Relaxed structures: amorphous Sb40As21Si9Se30

A learned potential made each cell by melting and quenching, and DFT then relaxed it at 0 K.

A cell of the glass, with its volume free (As21Sb39Se29Si9), relaxed in r2SCAN+rVV10:
98
Lattice="14.2041 0 0 0 14.2041 0 0 0 14.2041" pbc="T T T"
Se 4.786 1.224 0.322
Sb 4.932 10.02 0.293
Se 8.144 2.104 0.54
As 13.058 11.149 0.569
Se 9.489 9.572 0.748
Si 6.051 3.082 0.774
As 7.101 12.47 1.015
Sb 3.009 6.131 1.181
Se 2.338 13.045 1.194
Sb 9.589 5.082 1.271
Sb 0.484 7.45 1.684
Sb 11.718 3.131 1.757
Si 0.356 12.279 2.031
Sb 6.791 6.521 2.499
Se 1.983 2.591 2.636
Se 13.362 14.116 2.744
Se 5.697 4.031 2.774
As 13.343 4.977 2.765
Se 10.402 7.052 2.811
Sb 12.513 9.788 2.937
Sb 8.469 13.766 2.949
Se 7.759 9.317 3.452
Se 4.557 7.574 3.562
As 6.037 0.521 3.737
Se 0.656 10.724 3.674
Si 0.81 1.029 3.837
Se 4.472 11.23 3.801
Sb 9.623 2.724 3.873
Si 0.816 3.94 4.076
Se 11.123 11.636 4.193
Si 11.834 5.997 4.256
Si 5.728 9.409 4.34
Se 2.438 13.906 4.674
Se 1.899 5.586 5.031
Sb 8.077 12.08 5.275
As 5.514 12.852 5.31
Se 13.954 2.349 5.362
Se 10.627 0.967 5.526
As 6.961 1.937 5.486
As 10.481 4.591 5.606
Se 12.649 7.64 5.587
Sb 8.322 6.201 6.179
Sb 12.33 11.048 6.442
Sb 4.541 2.467 6.533
Sb 8.875 9.115 6.499
As 2.133 10.646 6.564
Si 1.517 12.936 6.573
As 6.05 9.193 6.725
As 5.576 4.992 6.782
Se 13.499 13.378 6.779
Sb 8.468 0.221 6.966
Sb 4.084 7.297 7.038
Sb 13.849 5.807 7.074
Sb 11.499 3.184 7.772
Sb 4.565 11.278 7.812
As 1.352 7.576 8.084
Se 10.669 12.075 8.172
As 1.727 2.238 8.28
As 2.704 14.153 8.27
Se 9.072 3.072 8.71
Se 11.845 5.503 8.95
Sb 8.626 5.628 9.039
Sb 1.09 10.211 8.969
Se 7.142 12.24 9.042
Sb 5.588 2.13 9.195
As 5.968 4.822 9.187
Se 11.558 8.539 9.341
Sb 9.354 10.044 9.283
As 13.879 1.304 9.391
As 1.923 6.174 9.955
Sb 4.385 7.231 9.952
Se 3.525 9.984 10.058
As 1.162 13.623 10.172
Sb 3.114 2.824 10.508
As 5.77 12.746 10.937
Sb 11.185 13.887 10.96
Sb 13.728 3.101 11.359
Sb 12.274 9.823 11.441
Se 7.384 0.176 11.832
As 2.681 0.494 11.783
Sb 0.594 8.339 11.831
Sb 11.011 2.355 11.981
Sb 6.48 10.37 12.049
Se 7.663 7.311 12.449
Sb 13.47 13.303 12.647
Sb 9.95 6.027 12.717
Se 5.618 4.438 13.207
Sb 0.739 1.462 13.359
Se 1.955 4.825 13.353
As 4.098 7.696 13.44
Sb 2.649 11.447 13.366
Sb 8.835 11.543 13.363
Sb 13.88 6.085 13.464
Sb 11.379 8.306 13.716
Sb 11.045 0.129 13.81
Si 6.847 0.308 14.039
Si 6.119 6.561 13.995
As 0.808 9.677 14.199

A cell of the glass, with its volume free (As21Sb41Se31Si9), relaxed in r2SCAN+rVV10:
102
Lattice="14.4733 0 0 0 14.4733 0 0 0 14.4733" pbc="T T T"
Se 8.137 4.693 0.074
Si 13.215 5.986 0.134
Sb 14.117 14.285 0.283
Sb 7.878 0.592 0.453
Se 11.128 10.975 0.818
Sb 0.361 2.512 0.94
Se 11.724 7.571 0.879
Se 5.462 6.986 1.549
Se 0.414 5.998 1.733
Si 7.019 5.354 1.941
Sb 10.2 1.363 2.086
Sb 2.82 1.738 2.215
Sb 11.004 4.095 2.162
Sb 0.961 9.837 2.237
Sb 3.013 11.979 2.162
Se 6.089 14.344 2.212
Se 7.458 10.127 2.533
Se 6.115 3.452 2.8
As 1.512 14.008 3.01
Si 6.711 8.105 3.138
Sb 13.434 3.039 3.419
Se 8.376 6.506 3.374
Se 9.561 12.845 3.652
Se 13.906 11.212 3.952
Se 3.035 4.689 4.118
Se 10.654 9.302 4.204
Sb 12.86 0.354 4.33
Sb 8.794 2.212 4.45
Sb 7.401 14.131 4.481
Sb 6.079 10.937 4.725
Se 1.87 8.049 5.015
Se 5.496 8.412 5.027
Sb 5.405 4.547 5.083
As 13.199 6.463 5.206
Si 9.831 11.198 5.22
Si 12.547 9.96 5.354
Sb 2.435 0.003 5.455
As 11.013 5.295 5.72
Si 2.166 5.992 5.8
Sb 10.769 1.11 6.232
As 0.182 4.751 6.222
Sb 2.101 11.704 6.155
Se 0.11 0.88 6.265
Se 5.18 2.229 6.31
Se 8.024 10.915 6.545
Se 11.602 11.659 6.619
As 13.107 8.273 6.953
As 11.828 3.421 7.144
Se 4.439 11.384 7.341
Sb 10.178 7.199 7.529
Se 3.574 5.857 7.613
Sb 1.17 8.954 7.621
Sb 7.886 0.065 7.672
Se 7.728 6.2 7.691
Sb 7.018 2.746 8.17
Sb 0.401 12.739 8.392
As 14.106 5.266 8.528
Sb 5.044 13.732 8.486
Sb 2.22 2.232 8.574
As 10.187 3.65 8.949
Sb 1.753 6.615 9.355
Sb 11.607 14.282 9.357
Sb 6.824 8.96 9.616
Se 0.029 3.159 9.661
As 11.045 5.841 9.703
Se 9.431 9.493 9.656
Se 0.228 10.529 9.727
As 7.158 6.303 10.016
As 9.015 13.921 10.03
Se 5.929 12.077 10.243
Sb 2.212 14.229 10.18
As 5.78 1.689 10.393
Sb 3.922 3.598 10.486
Se 3.867 8.743 10.456
Sb 11.536 2.296 10.869
As 9.275 6.138 11.345
Sb 12.622 12.567 11.515
As 7.545 2.901 11.668
Si 9.798 8.457 11.676
Sb 3.077 11.081 11.737
As 9.289 1.13 11.807
Sb 14.177 0.487 11.919
Se 12.049 8.95 11.919
Sb 8.904 11.711 12.137
Sb 4.663 7.231 12.443
As 6.507 9.22 12.376
Sb 6.488 13.24 12.564
Sb 2.237 2.718 12.671
Se 0.043 6.13 12.73
As 1.355 9.25 12.671
As 8.632 9.364 13.571
Sb 5.16 11.01 13.807
Sb 10.815 13.12 13.776
As 6.63 2.834 13.977
Sb 2.169 13.104 14.044
Sb 3.929 0.889 14.134
Se 11.982 4.126 14.202
Se 3.355 4.592 14.188
Si 12.363 9.425 14.156
Si 1.724 6.176 14.323
As 2.911 8.238 14.289
As 14.433 10.549 14.264

A cell of the glass, with its volume free (As21Sb39Se29Si9), relaxed in r2SCAN+rVV10:
98
Lattice="14.1872 0 0 0 14.1872 0 0 0 14.1872" pbc="T T T"
As 6.088 10.265 0.076
Sb 7.819 12.332 0.143
Se 0.987 12.835 0.081
Sb 8.508 3.232 0.244
Si 1.826 6.09 0.301
Se 4.409 3.446 0.415
Se 11.608 13.142 0.673
Sb 11.405 8.843 0.836
Se 12.507 2.434 0.898
As 10.567 5.078 0.868
Se 13.984 6.518 1.111
As 4.724 7.228 1.289
As 9.224 7.173 1.297
Sb 3.069 11.833 1.269
Sb 1.344 9.457 1.421
As 3.449 5.16 1.866
As 9.002 1.299 2.008
Sb 10.959 11.324 2.366
Sb 14.042 1.067 2.519
Si 11.017 2.324 2.667
Se 7.003 4.612 2.788
Sb 5.055 1.025 3.085
As 7.879 9.603 3.131
Sb 7.749 12.257 3.093
As 11.184 4.627 3.218
Sb 5.078 9.14 3.2
Se 0.92 3.376 3.312
Se 13.287 11.325 3.666
Sb 8.956 6.055 3.789
Sb 2.205 8.22 3.84
Sb 7.532 2.271 3.996
Se 11.793 7.87 4.101
Se 12.031 0.898 4.16
Sb 5.161 12.564 4.357
Se 1.766 0.141 4.928
Si 2.163 2.429 4.941
Se 4.391 2.738 4.986
As 5.637 7.32 5.115
Si 12.355 9.826 5.132
Sb 14.019 6.772 5.259
As 8.75 9.245 5.418
Sb 1.686 10.486 5.474
Sb 3.361 5.976 5.731
Se 10.507 10.917 5.926
Se 8.506 13.905 6.026
Se 9.701 3.157 6.381
As 13.937 9.054 6.728
As 6.408 12.911 6.749
Si 5.322 8.896 6.813
As 7.134 10.453 6.883
Si 1.214 0.656 7.081
Se 1.498 2.941 7.117
Sb 12.255 3.199 7.072
As 12.3 5.868 7.24
Se 3.605 10.305 7.329
Sb 7.554 5.762 7.411
Se 13.294 0.01 7.628
Si 8.767 1.427 7.597
Se 6.653 2.053 8.099
Sb 10.055 7.147 8.074
Sb 1.985 7.33 8.169
Sb 4.048 5.388 8.549
As 5.816 7.438 8.639
Se 2.514 13.705 8.552
As 8.263 9.688 8.947
Se 10.147 0.902 9.304
Sb 13.844 5.775 9.441
Se 13.939 11.196 9.381
Si 0.381 13.36 9.368
Sb 9.76 11.822 9.524
Sb 7.259 3.997 9.779
As 9.922 4.892 9.807
Sb 11.948 3.139 9.98
Sb 5.959 9.49 10.446
Se 2.311 8.306 10.848
Sb 10.403 8.705 10.939
Sb 1.932 10.802 10.945
Se 3.776 2.456 10.996
Se 0.108 0.469 11.229
Se 7.933 12.542 11.223
Sb 13.203 7.963 11.269
Sb 7.89 1.059 11.447
Se 4.825 5.99 11.82
Sb 4.564 13.386 11.791
Sb 9.562 6.134 12.11
Sb 11.747 12.143 12.429
Si 3.7 4.122 12.507
Sb 2.317 0.779 12.696
Se 1.491 4.695 12.692
As 7.3 8.771 12.665
Se 9.999 1.753 12.788
Sb 12.363 5.662 12.912
Sb 14.123 10.577 13.041
As 10.047 10.185 13.142
As 4.102 11.106 13.102
Sb 6.638 6.333 13.703
Sb 6.152 0.464 13.843
As 2.988 8.108 13.949

A cell of the glass, with its volume free (As21Sb41Se31Si9), relaxed in r2SCAN+rVV10:
102
Lattice="14.5604 0 0 0 14.5604 0 0 0 14.5604" pbc="T T T"
Sb 3.574 11.496 0.205
Se 0.845 3.34 0.611
As 11.359 4.749 0.629
As 4.685 3.2 0.868
Sb 8.778 3.929 0.888
Se 13.983 0.007 1.076
As 3.554 1.038 1.477
Se 11.877 1.264 1.701
Sb 7.158 0.677 1.823
As 13.623 11.019 1.778
Sb 1.688 10.302 2.061
Sb 6.404 6.556 2.216
Sb 11.97 7.434 2.176
As 3.713 6.447 2.335
Sb 7.174 12.399 2.447
Si 1.886 2.416 2.463
Se 14.3 6.457 2.462
As 8.832 8.931 2.518
Sb 9.915 11.415 2.48
Sb 6.158 9.432 2.732
As 3.609 4.086 2.899
Sb 2.146 12.949 3.112
Sb 12.165 3.775 3.203
As 9.601 2.956 3.296
Sb 13.86 13.209 3.318
As 4.981 0.581 3.425
As 12.977 9.548 3.639
Se 0.747 1.685 4.202
Sb 3.101 8.184 4.282
Sb 5.283 2.972 4.648
Se 11.254 5.959 4.644
Si 9.194 4.874 4.667
As 7.217 6.171 4.742
Sb 0.239 7.928 4.938
Sb 8.744 8.412 5.163
Sb 3.418 11.583 5.228
Sb 11.433 10.98 5.319
As 6.361 9.618 5.433
Se 7.854 0.7 5.525
Se 1.638 4.679 5.506
Sb 6.995 12.274 5.533
Sb 2.858 2.487 6.241
As 3.484 13.898 6.518
Se 11.593 0.266 6.587
Se 4.08 7.396 6.631
Sb 1.403 10.112 6.704
Se 9.033 3.915 6.756
Se 11.905 8.872 6.832
As 14.475 12.267 6.856
Si 9.33 14.525 6.99
Si 2.735 5.674 7.227
Se 9.054 12.22 7.26
As 1.414 13.99 7.866
Sb 5.584 13.174 7.987
Se 12.418 3.484 8.161
Se 4.12 4.124 8.19
Sb 10.046 5.771 8.331
Si 11.403 1.458 8.524
Se 0.931 6.288 8.49
Se 4.536 10.863 8.546
Sb 8.188 9.166 8.887
Se 9.2 1.154 8.975
Se 1.181 2.346 9.003
As 7.608 6.595 9.169
Sb 12.659 9.146 9.258
Sb 13.399 11.951 9.272
Sb 1.857 8.518 9.652
Si 13.722 2.767 9.926
Sb 4.624 7.38 10.141
Sb 2.607 13.476 10.271
Se 12.562 0.839 10.423
As 1.096 11.326 10.542
Sb 2.17 4.166 10.593
Se 9.939 4.354 10.578
Sb 5.925 9.924 10.554
Sb 10.137 12.514 10.632
Sb 10.181 9.606 10.905
Se 7.605 13.189 11.089
Si 8.188 5.654 11.292
Se 14.142 4.166 11.63
Se 0.186 7.785 11.564
As 1.317 0.575 11.965
As 3.241 2.138 12.134
Se 6.378 4.444 12.053
Sb 14.286 11.43 12.799
Sb 11.461 6.487 12.933
Sb 5.142 6.652 12.914
Se 3.421 9.697 12.894
Sb 9.395 2.072 13.198
Se 8.863 6.805 13.209
As 11.071 12.751 13.177
Se 2.71 5.742 13.295
Si 7.617 13.435 13.337
Sb 1.002 8.999 13.702
Sb 12.167 2.449 13.941
Se 5.936 0.24 14.016
Si 2.83 3.55 14.001
Sb 1.437 13.358 14.025
Sb 9.803 10.543 14.136
Se 12.35 8.545 14.231
Se 7.236 11.352 14.276
As 9.55 14.233 14.382

A cell of the glass, with its volume free (As21Sb39Se29Si9), relaxed in r2SCAN+rVV10:
98
Lattice="14.304 0 0 0 14.304 0 0 0 14.304" pbc="T T T"
As 8.679 1.16 0.05
Sb 2.779 6.841 0.095
As 3.485 0.349 0.173
Se 11.277 12.524 0.231
Se 12.377 1.851 0.962
Si 10.694 0.268 1.102
Se 11.026 5.784 1.15
Sb 4.54 10.581 1.175
As 5.23 3.576 1.296
Sb 0.768 5.142 1.292
Sb 1.505 13.165 1.283
Si 12.343 7.613 1.646
Se 7.56 3.95 1.685
Sb 7.221 13.863 1.704
Sb 6.7 7.383 1.983
Sb 4.837 1.11 2.344
As 4.018 7.223 2.421
Sb 7.03 10.17 2.662
Se 14.232 7.052 2.858
Si 4.2 4.958 2.969
Se 2.178 3.896 3.124
As 11.054 9.062 3.092
Si 12.289 1.638 3.216
Se 3.023 12.134 3.199
Se 10.62 0.024 3.38
Sb 12.968 10.939 3.526
Se 11.696 3.66 3.985
Si 7.404 3.895 4.003
Se 14.292 0.967 4.055
Se 7.789 1.761 4.643
As 6.863 6.872 4.647
Se 8.878 5.49 4.723
As 5.451 4.819 4.973
Sb 5.941 12.998 5.02
As 11.632 7.699 5.149
Sb 3.168 9.551 5.129
Sb 3.336 14.194 5.078
Sb 5.983 10.158 5.37
Sb 13.935 9.1 5.586
Sb 11.855 12.22 5.899
Sb 0.231 5.302 6.119
Sb 9.323 10.869 6.173
Sb 11.094 2.668 6.337
Sb 13.581 1.042 6.599
Se 3.568 7.306 6.597
Se 4.395 2.098 6.661
Se 1.738 12.83 6.733
As 10.033 8.397 6.906
Sb 6.895 2.041 7.137
Sb 12.035 5.139 7.505
As 2.509 10.704 7.498
As 6.77 13.656 7.488
Sb 1.169 3.018 7.635
As 13.218 10.693 7.614
Sb 0.898 7.381 8.095
Sb 5.402 7.825 8.417
Si 11.667 9.1 8.516
As 4.538 13.503 8.543
Sb 8.965 12.373 8.684
Se 5.68 5.217 8.772
As 4.64 11.05 8.776
Se 9.935 1.561 9.267
Se 9.344 5.237 9.481
As 2.298 5.56 9.48
Sb 13.407 3.593 9.556
Sb 12.456 0.769 9.652
Se 12.935 7.582 9.675
Sb 7.96 9.988 10.009
As 1.276 12.047 10.028
Sb 3.084 1.817 10.293
As 0.967 0.154 10.439
Si 7.253 5.078 10.404
Sb 11.708 12.144 10.408
As 10.56 9.682 10.575
Si 9.393 3.252 10.695
Sb 3.864 7.241 10.845
Se 4.904 14.237 10.832
Se 7.11 2.871 10.952
Se 2.045 9.064 11.051
Sb 3.503 11.251 11.297
Sb 0.637 5.157 11.501
As 9.427 7.491 11.994
Sb 14.07 11.447 12.178
As 12.392 1.026 12.289
Se 7.22 6.356 12.28
Se 8.707 14.059 12.358
Si 10.898 13.455 12.455
Se 10.404 3.496 12.642
As 0.165 14.071 12.732
Sb 2.04 2.864 12.814
Sb 11.66 6.123 12.942
Sb 7.537 10.616 12.899
Sb 4.311 4.687 13.173
Se 5.425 9.139 13.32
Se 12.989 8.365 13.925
Se 9.25 8.921 13.887
Sb 5.438 12.886 13.978
Se 1.809 11.064 14.133

A cell of the glass, with its volume free (As21Sb41Se31Si9), relaxed in r2SCAN+rVV10:
102
Lattice="14.5441 0 0 0 14.5441 0 0 0 14.5441" pbc="T T T"
Se 8.611 0.042 0.071
Se 11.158 3.198 0.188
Sb 4.41 6.071 0.301
Sb 12.251 11.725 0.447
As 14.441 0.773 0.471
Se 14.278 5.625 0.686
Se 10.963 6.922 0.689
Sb 7.278 6.317 0.842
Sb 3.681 11.393 0.853
Sb 13.25 7.967 1.462
Se 5.274 13.346 1.498
Sb 3.208 2.222 1.639
As 6.88 2.292 1.946
Sb 12.742 2.177 2.023
Se 1.866 8.478 2.14
Sb 4.49 8.822 2.116
Sb 11.77 13.924 2.312
Sb 8.902 13.813 2.624
Se 7.479 10.204 2.806
Sb 3.608 4.821 2.872
Sb 10.113 9.915 3.077
As 8.952 1.92 3.275
Sb 6.421 4.531 3.31
Sb 1.282 1.084 3.65
Se 13.496 10.701 3.77
Sb 11.141 5.419 3.882
Se 2.275 11.959 4.029
Sb 13.118 7.492 4.309
Sb 1.541 7.648 4.582
As 9.754 7.641 4.583
Se 4.58 9.013 4.743
Se 0.275 3.195 4.882
Si 6.424 10.367 4.858
Sb 12.667 12.95 4.888
Se 3.543 0.754 4.983
Sb 9.958 11.983 5.077
As 7.534 1.282 5.236
Se 11.522 1.437 5.319
As 5.961 12.691 5.286
Si 3.593 13.055 5.54
Sb 0.829 10.39 5.557
Sb 7.128 3.787 6.014
Sb 7.413 6.977 6.214
Si 13.388 2.246 6.44
Sb 10.403 4.373 6.488
As 11.12 7.942 6.625
Se 4.6 3.778 6.747
Se 7.466 9.584 6.738
Sb 9.521 0.339 6.857
As 0.022 0.427 7.419
As 5.554 0.63 7.658
Sb 10.339 10.318 7.658
As 2.709 12.701 7.739
As 6.627 12.922 7.661
Se 12.695 3.963 7.778
Se 1.957 5.837 7.802
Sb 2.078 2.124 7.92
As 9.494 6.542 7.88
Sb 4.621 6.024 8.063
Se 12.852 11.195 8.051
Sb 4.754 11.235 8.663
Sb 9.132 2.349 8.896
As 3.526 0.122 8.967
Se 2.176 9.139 8.982
Se 13.415 7.211 9.275
Si 1.157 7.199 9.44
As 13.295 0.496 9.517
Si 12.188 12.896 9.473
As 9.798 12.954 9.472
As 6.612 1.701 9.616
Se 7.495 8.863 9.997
Se 1.606 3.216 10.258
Sb 10.121 8.88 10.284
Sb 4.997 4.527 10.725
Se 7.564 5.085 10.714
Sb 1.212 10.994 10.651
As 7.102 14.178 10.873
Sb 9.651 0.521 11.17
Sb 3.796 12.22 11.258
As 0.228 14.127 11.334
As 9.991 11.276 11.387
Si 13.588 6.872 11.532
Si 6.994 7.184 11.456
Se 4.718 7.059 11.599
As 12.426 11.812 11.557
Se 1.318 6.562 11.676
Sb 2.266 1.299 11.874
Se 12.22 5.129 12.038
Se 5.714 0.361 12.702
Se 13.022 8.721 12.716
Sb 13.012 0.978 12.793
Sb 4.996 10.255 13.031
As 11.37 13.422 13.081
Sb 0.926 9.557 13.199
Se 8.047 7.813 13.324
Se 7.257 11.464 13.411
Sb 4.865 3.488 13.628
Sb 1.248 2.899 14.157
Sb 7.658 3.634 14.24
Si 6.663 13.48 14.233
Si 12.211 5.221 14.349
Se 0.265 11.793 14.496
